Relaxed structures from a DFT study of Ge on Si's site in SiO2 (P3221)

They can include metastable forms and reference structures, such as a clean host or a free molecule. Learned potentials proposed many of the starting structures, and made any amorphous part.

A periodic cell (GeO96Si47), relaxed in HSE06:
144
Lattice="-12.4556 4.3147 0 -2.4911 -12.9442 0 7.4733 4.3147 10.9336" pbc="T T T"
Si -8.628 -6.382 0.018
Ge -13.627 -6.339 0.003
Si -11.155 -2.074 0.005
Si -1.193 -2.061 0.001
Si -8.667 2.266 0.001
O -4.72 -10.438 0.697
O -12.064 -6.05 0.664
O -7.195 -6.1 0.695
O -2.25 -6.121 0.672
O -9.736 -1.798 0.714
O -4.755 -1.807 0.706
O -12.226 2.518 0.705
O -7.239 2.52 0.702
O -4.723 -6.833 1.134
O -12.222 -2.537 1.121
O -7.245 -2.527 1.111
O -2.263 -2.516 1.12
O -9.732 1.795 1.117
O -4.737 1.813 1.112
O -2.238 -11.198 1.247
O -9.647 -6.862 1.175
Si -11.089 -6.58 1.837
Si -6.151 -6.572 1.831
Si -1.198 -6.584 1.805
Si -8.661 -2.256 1.826
Si -3.689 -2.266 1.826
Si -11.158 2.053 1.82
Si -6.165 2.063 1.815
Si -3.696 -10.89 1.861
O -11.659 -7.934 2.496
O -6.647 -7.936 2.527
O -1.687 -7.95 2.507
O -9.141 -3.618 2.538
O -4.163 -3.632 2.536
O 0.813 -3.628 2.521
O -6.642 0.697 2.522
O -1.723 0.701 2.553
O -1.067 -5.424 2.921
O -8.516 -1.096 2.937
O -3.57 -1.115 2.95
O 1.426 -1.105 2.936
O -6.036 3.219 2.932
O -3.589 -9.716 2.962
O -10.976 -5.449 2.981
O -6.032 -5.423 2.956
Si -7.584 -8.631 3.642
Si -2.616 -8.626 3.641
Si -0.123 -4.329 3.632
Si -7.575 0.005 3.641
Si -10.092 4.321 3.627
Si -10.054 -4.321 3.665
Si -5.099 -4.315 3.659
Si -2.639 -0.015 3.666
O -3.529 -7.503 4.34
O -1.052 -3.226 4.349
O -8.514 1.108 4.346
O 1.431 1.104 4.344
O -8.523 -7.53 4.35
O -11.005 -3.231 4.37
O -6.039 -3.21 4.356
O -3.579 1.074 4.388
O 0.813 -5.028 4.744
O -9.147 3.631 4.736
O -1.679 -9.324 4.753
O -9.103 -4.998 4.777
O -4.173 -5.001 4.789
O -6.639 -0.687 4.757
O -1.684 -0.71 4.763
O -4.16 3.611 4.756
Si -8.65 -6.378 5.471
Si -3.675 -6.37 5.475
Si 1.303 -6.378 5.471
Si -6.168 -2.051 5.471
Si -1.184 -2.069 5.464
Si -8.659 2.275 5.45
Si -3.692 2.252 5.483
Si 1.295 2.257 5.462
O -7.227 -6.138 6.181
O -2.259 -6.1 6.191
O -9.737 -1.78 6.185
O -4.744 -1.804 6.184
O 0.238 -1.794 6.168
O -2.268 2.505 6.19
O 2.717 2.517 6.172
O -7.239 2.563 6.152
O -4.739 -6.88 6.574
O 0.232 -6.838 6.584
O -7.244 -2.498 6.585
O -2.247 -2.534 6.584
O 2.731 -2.504 6.57
O -4.763 1.813 6.604
O 0.226 1.794 6.578
O -7.242 6.113 6.576
Si -6.158 -6.616 7.287
Si -1.185 -6.57 7.299
Si -8.666 -2.25 7.297
Si -3.669 -2.274 7.29
Si 1.311 -2.248 7.284
Si -1.19 2.05 7.3
Si -6.197 2.077 7.282
Si 3.791 2.059 7.284
O -6.717 0.707 7.948
O -1.671 -7.933 8.003
O 3.31 -7.936 7.991
O -4.138 -3.65 7.983
O 0.829 -3.614 7.989
O -1.661 0.685 8.016
O 3.315 0.697 7.999
O -4.167 4.97 7.993
O -6.004 -5.467 8.403
O -1.036 -5.416 8.415
O 3.914 -5.423 8.432
O -3.533 -1.122 8.412
O 1.443 -1.094 8.403
O -6.069 3.209 8.422
O -1.051 3.212 8.411
O 3.925 3.218 8.397
Si 2.376 -8.631 9.107
Si -5.093 -4.335 9.089
Si -0.093 -4.313 9.113
Si -2.598 -0.019 9.126
Si 2.367 0.017 9.113
Si -7.642 0.051 9.094
Si -5.108 4.299 9.118
Si -0.122 4.322 9.117
O -6.093 -3.231 9.705
O 1.44 -7.531 9.818
O -1.032 -3.221 9.832
O 3.859 -3.148 9.758
O -3.54 1.083 9.825
O 1.419 1.128 9.792
O -6.036 5.411 9.822
O -1.064 5.433 9.808
O -4.178 -4.99 10.247
O 0.855 -5.004 10.219
O -1.673 -0.714 10.249
O -4.175 3.6 10.231
O 0.806 3.639 10.246
O 5.8 3.615 10.221
O 3.283 -0.652 10.262
O -6.698 -0.535 10.264
Si 1.322 -6.371 10.931
Si 3.781 -2.033 10.925
Si 1.293 2.264 10.931

A periodic cell (GeO96Si47), relaxed in DD-r2SCAN (41.7% exact exchange):
144
Lattice="-12.2604 4.2471 0 -2.4521 -12.7414 0 7.3562 4.2471 10.7833" pbc="T T T"
Si -8.484 -6.259 0.016
Ge -13.401 -6.215 0.002
Si -10.971 -2.021 0.003
Si -1.16 -2.005 0
O -11.838 -5.957 0.631
O -7.041 -6.004 0.649
O -2.173 -6.021 0.63
O -4.603 -10.272 0.656
O -9.538 -1.773 0.665
O -4.632 -1.773 0.658
O -11.985 2.479 0.657
O -7.079 2.488 0.652
O -11.988 -2.501 1.14
O -7.082 -2.485 1.133
O -2.179 -2.479 1.14
O -9.531 1.767 1.139
O -4.619 1.78 1.134
O -9.456 -6.755 1.19
O -4.607 -6.73 1.15
O -2.161 -11.017 1.256
Si -3.626 -10.744 1.835
Si -10.905 -6.498 1.814
Si -6.045 -6.493 1.803
Si -1.169 -6.503 1.781
Si -3.617 -2.253 1.799
Si -8.513 -2.245 1.8
Si -10.968 1.999 1.795
Si -6.058 2.009 1.789
O -1.686 -7.866 2.439
O -11.493 -7.849 2.429
O -6.567 0.645 2.445
O -6.567 -7.855 2.454
O -9.016 -3.607 2.464
O -4.121 -3.617 2.46
O 0.781 -3.612 2.45
O -1.713 0.642 2.478
O -5.963 -5.379 2.949
O -1.075 -5.378 2.919
O -8.413 -1.12 2.934
O -3.538 -1.139 2.946
O 1.38 -1.125 2.931
O -5.969 3.127 2.93
O -3.556 -9.608 2.96
O -10.83 -5.401 2.976
Si -7.495 -8.494 3.592
Si -2.604 -8.492 3.593
Si -9.923 -4.251 3.614
Si -0.148 -4.258 3.583
Si -5.045 -4.249 3.605
Si -7.487 0.005 3.589
Si -2.624 -0.014 3.614
Si -9.959 4.255 3.578
O -8.418 -7.369 4.249
O -3.505 -7.348 4.245
O -1.064 -3.13 4.247
O -8.409 1.13 4.248
O 1.383 1.128 4.248
O -10.858 -3.135 4.267
O -5.969 -3.121 4.256
O -3.548 1.104 4.281
O -1.675 -9.134 4.728
O 0.774 -4.902 4.721
O -1.685 -0.653 4.741
O -6.557 -0.634 4.724
O -9.026 3.617 4.711
O -4.121 3.601 4.731
O -8.987 -4.876 4.751
O -4.128 -4.882 4.755
Si -8.502 -6.254 5.395
Si 1.296 -6.252 5.395
Si -3.604 -6.246 5.399
Si -6.057 -1.996 5.392
Si -1.154 -2.012 5.389
Si -3.621 2.241 5.404
Si 1.289 2.246 5.389
Si -8.511 2.261 5.376
O 0.281 -1.764 6.044
O -7.077 2.522 6.029
O -7.064 -6.041 6.053
O -2.172 -6.003 6.062
O -4.621 -1.772 6.056
O -9.535 -1.75 6.06
O -2.184 2.468 6.063
O 2.724 2.481 6.05
O -4.614 -6.766 6.526
O 0.278 -6.734 6.532
O -7.082 -2.461 6.53
O -2.164 -2.499 6.531
O 2.736 -2.466 6.519
O -4.64 1.779 6.547
O 0.271 1.764 6.527
O -7.079 6.014 6.525
Si -6.049 -6.533 7.186
Si -1.153 -6.491 7.196
Si -3.599 -2.264 7.187
Si -8.515 -2.236 7.195
Si 1.302 -2.236 7.184
Si -6.084 2.021 7.179
Si -1.16 1.995 7.199
Si 3.746 2.004 7.185
O 3.238 -7.85 7.844
O -4.101 -3.639 7.829
O 0.793 -3.599 7.843
O -6.631 0.657 7.803
O -4.123 4.852 7.844
O -1.67 -7.851 7.851
O -1.661 0.631 7.865
O 3.24 0.644 7.851
O -5.946 -5.418 8.325
O -1.046 -5.373 8.336
O 3.829 -5.373 8.348
O -3.505 -1.149 8.334
O 1.391 -1.115 8.324
O -5.997 3.121 8.338
O -1.064 3.122 8.332
O 3.841 3.128 8.321
Si 2.315 -8.494 8.982
Si -5.042 -4.268 8.961
Si -0.12 -4.246 8.987
Si -2.587 -0.021 8.998
Si 2.303 0.015 8.987
Si -7.546 0.05 8.967
Si -5.054 4.232 8.99
Si -0.147 4.253 8.989
O -6.012 -3.138 9.541
O 1.394 -7.371 9.645
O 3.777 -3.064 9.593
O 1.373 1.147 9.625
O -5.966 5.367 9.646
O -1.071 5.385 9.637
O -1.046 -3.131 9.657
O -3.515 1.103 9.651
O -4.136 -4.873 10.135
O 0.817 -4.882 10.118
O -1.668 -0.66 10.143
O -6.613 -0.493 10.149
O -4.132 3.585 10.126
O 0.774 3.621 10.137
O 5.689 3.603 10.12
O 3.211 -0.605 10.152
Si 1.313 -6.247 10.782
Si 3.733 -1.981 10.774
Si 1.288 2.252 10.78
Si -1.162 6.501 10.782

A periodic cell (GeO96Si47), relaxed in r2SCAN:
144
Lattice="-12.2978 4.2601 0 -2.4596 -12.7802 0 7.3787 4.2601 10.8319" pbc="T T T"
Si -8.506 -6.268 0.016
Ge -13.438 -6.228 0.002
Si -10.997 -2.014 0.002
Si -1.157 -2.001 0
Si -8.538 2.273 0
O -4.587 -10.296 0.634
O -11.844 -5.962 0.606
O -7.037 -6.014 0.63
O -2.155 -6.026 0.613
O -9.539 -1.766 0.644
O -4.618 -1.765 0.638
O -11.993 2.496 0.637
O -7.073 2.51 0.633
O -9.461 -6.783 1.216
O -4.595 -6.762 1.175
O -11.997 -2.514 1.168
O -7.075 -2.504 1.162
O -2.158 -2.497 1.169
O -9.531 1.761 1.168
O -4.605 1.777 1.163
O -2.138 -11.075 1.29
Si -3.63 -10.79 1.841
Si -10.935 -6.527 1.822
Si -6.058 -6.525 1.811
Si -1.167 -6.532 1.79
Si -8.532 -2.263 1.807
Si -3.622 -2.27 1.807
Si -10.995 1.994 1.804
Si -6.071 2.006 1.797
O -11.534 -7.9 2.418
O -6.59 -7.909 2.443
O -1.692 -7.919 2.429
O -4.138 -3.658 2.446
O -11.518 0.608 2.44
O -6.593 0.619 2.432
O -9.049 -3.648 2.45
O -1.724 0.613 2.465
O -3.587 -9.656 2.993
O -10.89 -5.433 3.01
O -6.004 -5.414 2.984
O -1.101 -5.411 2.956
O -3.573 -1.162 2.984
O -8.461 -1.143 2.971
O 1.363 -1.147 2.968
O -6.01 3.119 2.968
Si -7.529 -8.52 3.609
Si -2.622 -8.518 3.608
Si -9.968 -4.263 3.628
Si -5.072 -4.263 3.62
Si -0.161 -4.269 3.601
Si -7.521 0.005 3.604
Si -2.646 -0.014 3.631
Si -10.001 4.268 3.596
O -8.467 -7.372 4.246
O -3.539 -7.354 4.239
O -1.092 -3.118 4.242
O 1.364 1.148 4.248
O -8.458 1.151 4.245
O -10.915 -3.122 4.26
O -6.01 -3.113 4.251
O -3.584 1.127 4.275
O -1.684 -9.133 4.773
O -9.023 -4.862 4.794
O -4.144 -4.869 4.797
O 0.77 -4.885 4.769
O -6.58 -0.607 4.767
O -1.697 -0.624 4.788
O -4.139 3.642 4.778
O -9.055 3.657 4.755
Si -8.522 -6.262 5.419
Si -3.608 -6.256 5.421
Si 1.306 -6.259 5.42
Si -6.069 -1.993 5.415
Si -1.153 -2.007 5.414
Si -8.53 2.278 5.401
Si -3.626 2.258 5.429
Si 1.3 2.263 5.415
O 0.308 -1.758 6.047
O -7.07 2.536 6.036
O -7.058 -6.045 6.054
O -2.151 -6.012 6.065
O -4.607 -1.769 6.061
O -9.537 -1.743 6.066
O -2.162 2.485 6.065
O 2.762 2.5 6.054
O -4.602 -6.797 6.576
O 0.307 -6.766 6.584
O -7.077 -2.481 6.58
O -2.143 -2.518 6.584
O 2.771 -2.483 6.571
O -4.625 1.772 6.602
O 0.302 1.762 6.584
O -7.071 6.022 6.579
Si -6.062 -6.563 7.216
Si -1.15 -6.522 7.228
Si -8.534 -2.253 7.227
Si -3.604 -2.281 7.221
Si 1.311 -2.252 7.216
Si -6.095 2.014 7.214
Si -1.157 1.992 7.231
Si 3.765 2 7.218
O -4.117 -3.678 7.845
O -6.652 0.628 7.819
O -1.68 -7.905 7.863
O -9.055 -3.643 7.856
O 0.789 -3.638 7.855
O -1.67 0.605 7.878
O 3.245 0.616 7.862
O -4.143 4.839 7.853
O -5.986 -5.454 8.385
O -1.072 -5.408 8.397
O 3.821 -5.409 8.41
O -3.538 -1.169 8.393
O 1.37 -1.136 8.384
O -6.037 3.111 8.399
O -1.093 3.116 8.393
O 3.829 3.117 8.384
Si 2.309 -8.52 9.023
Si -5.072 -4.281 9.002
Si -0.133 -4.259 9.028
Si -7.579 0.048 9.009
Si -2.606 -0.02 9.039
Si 2.299 0.015 9.027
Si -5.082 4.246 9.029
Si -0.16 4.267 9.029
O -6.065 -3.132 9.552
O 3.769 -3.057 9.615
O 1.358 1.168 9.646
O 1.374 -7.375 9.666
O -1.074 -3.123 9.679
O -3.548 1.126 9.672
O -6.008 5.403 9.666
O -1.095 5.422 9.658
O -4.157 -4.858 10.206
O 0.816 -4.868 10.187
O -1.675 -0.631 10.211
O 3.218 -0.581 10.218
O -6.637 -0.461 10.223
O -4.147 3.628 10.193
O 5.702 3.644 10.19
O 0.771 3.66 10.204
Si 1.323 -6.256 10.83
Si 3.751 -1.978 10.823
Si 1.299 2.269 10.829
